Relaxed point defects in Cu2Te2Se (P-1)

Each is one defect in a periodic cell, named by the atoms that it adds and removes. Nearby atoms may have rearranged, and its site needn't be the most stable one. Unless it was free, the lattice is the bulk crystal's, which may come from another functional.

One Cu vacancy (Cu19Se10Te20), relaxed in r2SCAN:
49
Lattice="-3.7836 5.5553 7.6562 -6.4655 2.0623 -7.696 -10.5555 -7.6358 0.0224" pbc="T T T"
Cu -9.4 -0.111 -6.883
Te -14.181 -3.189 -5.929
Se -11.489 -0.882 -5.909
Te -15.931 -5.485 -5.521
Te -9.293 2.004 -5.381
Cu -11.498 2.309 -4.093
Cu -13.801 -5.324 -4.048
Cu -7.384 0.993 -3.841
Cu -11.516 -0.319 -3.613
Te -5.472 -0.011 -2.302
Te -9.389 -0.155 -2.136
Te -17.731 -0.122 -2.118
Te -13.612 -0.106 -2.12
Se -7.455 2.785 -1.899
Se -13.831 -4.76 -1.753
Se -9.668 -4.742 -1.752
Te -7.023 -2.369 -1.76
Se -11.58 2.872 -1.802
Te -8.825 5.129 -1.767
Te -15.261 -2.482 -1.726
Te -11.139 -2.454 -1.736
Cu -13.666 2.143 -0.816
Cu -9.47 2.051 -0.784
Cu -5.368 2.108 -0.803
Cu -11.713 -5.531 -0.726
Cu -15.437 -2.231 0.809
Cu -11.319 -2.194 0.793
Cu -7.142 -2.174 0.76
Cu -9.078 5.505 0.756
Te -5.529 2.35 1.727
Te -13.842 2.396 1.719
Te -9.724 2.425 1.74
Te -11.832 -5.337 1.794
Se -13.334 -3.023 1.827
Se -9.187 -2.963 1.782
Se -6.969 4.679 1.773
Se -11.094 4.767 1.868
Te -15.492 0.02 2.111
Te -11.372 0.037 2.107
Te -7.15 0.015 2.15
Cu -9.271 0.349 3.568
Cu -13.434 0.114 3.655
Cu -9.204 -2.253 4.027
Cu -13.369 -2.489 4.119
Cu -7.051 5.245 4.064
Te -4.933 5.473 5.517
Se -9.304 0.874 5.861
Te -6.554 3.139 5.94
Cu -11.319 0.045 6.894
